Relaxed crystal structures

K2B12H12 (Fm-3), relaxed in r2SCAN:
{"group": "Fm-3", "cell": {"a": 10.551}, "sites": [["K", "8c", 0.25, 0.25, 0.25], ["B", "48h", 0, 0.0837, 0.1363], ["H", "48h", 0, 0.1414, 0.2339]]}

Rb2B12H12 (Fm-3), relaxed in r2SCAN:
{"group": "Fm-3", "cell": {"a": 10.843}, "sites": [["Rb", "8c", 0.25, 0.25, 0.25], ["B", "48h", 0, 0.0816, 0.1326], ["H", "48h", 0, 0.1384, 0.2273]]}

Cs2B12H12 (Fm-3), relaxed in r2SCAN:
{"group": "Fm-3", "cell": {"a": 11.272}, "sites": [["Cs", "8c", 0.25, 0.25, 0.25], ["B", "48h", 0, 0.0787, 0.1275], ["H", "48h", 0, 0.1338, 0.2184]]}
